Relaxed structures: Fm-3m Rb2Se(111) on P3221 SiO2(01-11)

5 cells of Rb2Se(111) on 4 of SiO2(01-11), with [1-21] along [2-1-10]; the film is strained by −0.4% and −3.2% in the plane and +1.8% along its normal. The learned potential PET-MAD placed the film on the substrate, for up to three pairs of terminations. DFT then relaxed up to 6 Å on each side of the interface, with the rest of the substrate held and the rest of the film rigid, and the same atoms of each slab alone.

The interface (144 O, 40 Rb, 20 Se and 72 Si atoms), relaxed in r2SCAN+rVV10:
276
Lattice="9.748 0 0 4.874 13.6808 0 0 0 51.2" pbc="T T F"
O 3.545 5.478 6.71
O 8.419 5.478 6.71
O 5.982 12.318 6.71
O 10.856 12.318 6.71
O 1.808 3.472 7.508
O 6.682 3.472 7.508
O 4.245 10.313 7.508
O 9.119 10.313 7.508
Si 2.731 4.816 7.824
Si 7.605 4.816 7.824
Si 5.168 11.656 7.824
Si 10.042 11.656 7.824
O 4.761 1.616 7.974
O 9.635 1.616 7.974
O 7.198 8.456 7.974
O 12.072 8.456 7.974
Si 1.31 2.265 8.394
Si 6.184 2.265 8.394
Si 3.747 9.106 8.394
Si 8.621 9.106 8.394
O 2.303 0.99 8.522
O 7.177 0.99 8.522
O 4.74 7.83 8.522
O 9.614 7.83 8.522
O 6.52 5.864 8.613
O 11.394 5.864 8.613
O 8.957 12.705 8.613
O 13.831 12.705 8.613
Si 3.807 0.562 8.679
Si 8.681 0.562 8.679
Si 6.244 7.403 8.679
Si 11.118 7.403 8.679
O 3.58 4.306 9.182
O 8.454 4.306 9.182
O 6.017 11.146 9.182
O 10.891 11.146 9.182
O 1.1 2.708 9.955
O 5.974 2.708 9.955
O 3.537 9.549 9.955
O 8.411 9.549 9.955
O 4.152 0.84 10.625
O 9.026 0.84 10.625
O 6.589 7.68 10.625
O 11.463 7.68 10.625
Si 3.594 4.703 10.713
Si 8.468 4.703 10.713
Si 6.031 11.543 10.713
Si 10.905 11.543 10.713
O 4.586 5.973 10.996
O 9.46 5.973 10.996
O 7.023 12.813 10.996
O 11.897 12.813 10.996
Si 5.047 2.236 11.147
Si 9.921 2.236 11.147
Si 7.484 9.077 11.147
Si 12.358 9.077 11.147
O 2.179 5.136 11.348
O 7.053 5.136 11.348
O 4.616 11.976 11.348
O 9.49 11.976 11.348
O 4.017 3.386 11.576
O 8.891 3.386 11.576
Si 6.034 6.329 11.567
Si 10.908 6.329 11.567
O 6.454 10.226 11.576
O 11.328 10.226 11.576
Si 8.471 13.17 11.567
Si 13.345 13.17 11.567
O 1.107 1.922 12.402
O 5.981 1.922 12.402
O 3.544 8.762 12.402
O 8.418 8.762 12.402
O 5.981 6.646 13.143
O 10.855 6.646 13.143
O 8.418 13.487 13.143
O 13.292 13.487 13.143
Si 1.132 2.183 13.998
Si 6.006 2.183 13.998
Si 3.569 9.024 13.998
Si 8.443 9.024 13.998
O 4.112 5.115 14.146
O 8.986 5.115 14.146
O 6.549 11.955 14.146
O 11.423 11.955 14.146
O 2.092 3.444 14.318
O 6.966 3.444 14.318
O 4.529 10.285 14.318
O 9.403 10.285 14.318
Si 5.047 6.402 14.433
Si 9.921 6.402 14.433
Si 7.484 13.242 14.433
Si 12.358 13.242 14.433
O 4.529 2.519 14.548
O 9.403 2.519 14.548
O 6.966 9.36 14.548
O 11.84 9.36 14.548
O 1.675 0.849 14.72
O 6.549 0.849 14.72
O 4.112 7.689 14.72
O 8.986 7.689 14.72
Si 3.569 3.78 14.869
Si 8.443 3.78 14.869
Si 6.006 10.621 14.869
Si 10.88 10.621 14.869
O 5.981 6.158 15.724
O 10.855 6.158 15.724
O 8.418 12.998 15.724
O 13.292 12.998 15.724
O 3.544 4.042 16.464
O 8.418 4.042 16.464
O 5.981 10.882 16.464
O 10.855 10.882 16.464
Si 6.006 6.419 17.319
Si 10.88 6.419 17.319
Si 8.443 13.259 17.319
Si 13.317 13.259 17.319
O 1.675 2.51 17.468
O 6.549 2.51 17.468
O 4.112 9.351 17.468
O 8.986 9.351 17.468
O 4.529 0.84 17.64
O 9.403 0.84 17.64
O 6.966 7.68 17.64
O 11.84 7.68 17.64
Si 2.61 3.797 17.755
Si 7.484 3.797 17.755
Si 5.047 10.638 17.755
Si 9.921 10.638 17.755
O 4.529 6.755 17.87
O 9.403 6.755 17.87
O 6.966 13.595 17.87
O 11.84 13.595 17.87
O 6.549 5.085 18.042
O 11.423 5.085 18.042
O 8.986 11.925 18.042
O 13.86 11.925 18.042
Si 1.132 1.176 18.19
Si 6.006 1.176 18.19
Si 3.569 8.016 18.19
Si 8.443 8.016 18.19
O 3.544 3.553 19.045
O 8.418 3.553 19.045
O 5.981 10.393 19.045
O 10.855 10.393 19.045
O 1.107 1.437 19.786
O 5.981 1.437 19.786
O 3.544 8.277 19.786
O 8.418 8.277 19.786
Si 3.55 3.886 20.627
Si 6.075 10.732 20.623
Si 10.93 10.703 20.623
O 13.839 13.585 20.598
Si 8.432 3.791 20.651
O 6.439 6.803 20.656
O 11.285 6.768 20.703
O 4.564 5.09 20.84
O 7.108 11.926 20.827
O 11.964 11.884 20.816
O 9.043 13.659 20.755
O 9.39 5.047 20.933
Si 12.342 7.92 21.034
Si 5.154 1.192 21.124
Si 9.889 1.154 21.052
Si 7.498 7.934 21.052
O 2.091 4.207 21.183
O 6.95 4.181 21.159
O 4.624 11.039 21.211
O 9.465 11.026 21.163
O 8.979 2.454 21.357
Si 6.003 5.456 21.484
O 11.457 9.329 21.545
Si 8.525 12.32 21.508
Si 13.377 12.318 21.478
O 4.115 2.538 21.579
Si 10.815 5.436 21.564
O 6.628 9.361 21.561
O 3.545 7.493 22.226
O 1.014 0.704 22.31
O 6.213 1.025 22.285
O 8.415 7.458 22.253
O 5.98 5.81 23.036
O 8.553 12.655 23.047
O 13.306 12.671 23.02
O 10.802 5.768 23.104
O 11.283 11.188 23.413
Si 3.75 2.803 23.453
O 3.939 4.368 23.512
Si 6.261 9.641 23.468
Si 11.082 9.64 23.46
O 6.546 11.174 23.529
O 4.743 9.247 23.625
O 9.596 9.177 23.65
O 2.266 2.366 23.739
Si 8.607 7.904 23.819
Si 3.746 7.981 23.765
Si 1.242 1.085 23.889
Si 6.295 1.285 23.921
O 4.769 1.831 24.178
O 7.168 8.558 24.198
O 12.068 8.628 24.189
O 7.328 2.427 24.271
Si 5.029 5.36 24.345
Si 12.336 12.2 24.293
O 9.227 4.159 24.443
Si 7.65 12.182 24.369
O 9.676 1.576 24.599
O 11.431 13.548 24.606
Si 10.19 5.462 24.663
O 4.242 6.79 24.665
O 6.779 13.536 24.659
O 9.078 6.741 24.76
Si 8.691 2.785 25.157
O 5.657 4.66 25.549
O 8.382 11.429 25.479
O 12.954 11.465 25.483
O 11.288 5.468 25.743
Rb 3.166 3.511 27.048
Se 8.554 2.729 27.33
Rb 7.093 5.964 27.473
Rb 12.125 8.13 27.551
Rb 11.839 13.079 27.554
Rb 7.368 11.047 27.956
Se 9 8.252 29.144
Se 4.021 0.241 29.163
Se 4.131 5.689 29.271
Se 4.063 11.022 29.285
Rb 0.817 0.17 29.995
Rb 5.642 2.88 30.182
Rb 10.679 5.61 30.16
Rb 5.76 8.368 30.376
Rb 10.565 11.012 30.361
Rb 4.034 0.126 32.611
Rb 8.908 2.862 32.611
Rb 4.034 5.598 32.611
Rb 8.908 8.335 32.611
Rb 4.034 11.071 32.611
Se 0.802 0.123 33.814
Se 5.676 2.859 33.814
Se 10.55 5.595 33.814
Se 5.676 8.332 33.814
Se 10.55 11.068 33.814
Rb 7.325 0.126 35.019
Rb 2.451 2.862 35.019
Rb 7.325 5.598 35.019
Rb 12.199 8.334 35.019
Rb 7.325 11.071 35.019
Rb 0.785 0.126 37.308
Rb 5.659 2.862 37.308
Rb 10.533 5.598 37.308
Rb 5.659 8.335 37.308
Rb 10.533 11.071 37.308
Se 7.301 0.123 38.511
Se 2.427 2.859 38.511
Se 7.301 5.595 38.511
Se 12.175 8.332 38.511
Se 7.301 11.068 38.511
Rb 4.076 0.126 39.717
Rb 8.95 2.862 39.717
Rb 4.076 5.598 39.717
Rb 8.95 8.334 39.717
Rb 4.076 11.071 39.717
Rb 7.271 0.122 41.983
Rb 2.397 2.858 41.983
Rb 7.271 5.594 41.983
Rb 12.146 8.331 41.983
Rb 7.271 11.067 41.983
Se 4.044 0.116 43.243
Se 8.918 2.852 43.243
Se 4.044 5.588 43.243
Se 8.918 8.324 43.243
Se 4.044 11.06 43.243
Rb 0.807 0.119 44.494
Rb 5.681 2.855 44.494
Rb 10.555 5.591 44.494
Rb 5.681 8.327 44.494
Rb 10.555 11.063 44.494

The strained slab of Fm-3m Rb2Se(111) alone (40 Rb and 20 Se atoms), relaxed in r2SCAN+rVV10:
60
Lattice="9.748 0 0 4.874 13.6808 0 0 0 30.24" pbc="T T F"
Rb 7.265 0.067 6.855
Rb 2.391 2.803 6.855
Rb 7.265 5.539 6.855
Rb 12.139 8.275 6.855
Rb 7.265 11.012 6.855
Se 4.029 0.067 8.059
Se 8.903 2.803 8.059
Se 4.029 5.539 8.059
Se 8.903 8.275 8.059
Se 4.029 11.011 8.059
Rb 0.8 0.066 9.301
Rb 5.674 2.802 9.301
Rb 10.548 5.538 9.301
Rb 5.674 8.274 9.301
Rb 10.548 11.011 9.301
Rb 4 0.065 11.572
Rb 8.874 2.801 11.572
Rb 4 5.537 11.572
Rb 8.874 8.273 11.572
Rb 4 11.009 11.572
Se 0.768 0.062 12.775
Se 5.642 2.798 12.775
Se 10.516 5.534 12.775
Se 5.642 8.27 12.775
Se 10.516 11.007 12.775
Rb 7.291 0.065 13.981
Rb 2.417 2.801 13.981
Rb 7.291 5.537 13.981
Rb 12.165 8.273 13.981
Rb 7.291 11.009 13.981
Rb 0.75 0.065 16.269
Rb 5.624 2.801 16.269
Rb 10.498 5.537 16.269
Rb 5.624 8.273 16.269
Rb 10.498 11.009 16.269
Se 7.266 0.062 17.472
Se 2.393 2.798 17.472
Se 7.266 5.534 17.472
Se 12.14 8.27 17.472
Se 7.266 11.007 17.472
Rb 4.042 0.065 18.678
Rb 8.916 2.801 18.678
Rb 4.042 5.537 18.678
Rb 8.916 8.273 18.678
Rb 4.042 11.009 18.678
Rb 7.237 0.061 20.945
Rb 2.363 2.797 20.945
Rb 7.237 5.533 20.945
Rb 12.111 8.269 20.945
Rb 7.237 11.005 20.945
Se 4.009 0.054 22.204
Se 8.883 2.79 22.204
Se 4.009 5.527 22.204
Se 8.883 8.263 22.204
Se 4.009 10.999 22.204
Rb 0.773 0.058 23.455
Rb 5.647 2.794 23.455
Rb 10.521 5.53 23.455
Rb 5.647 8.266 23.455
Rb 10.521 11.002 23.455
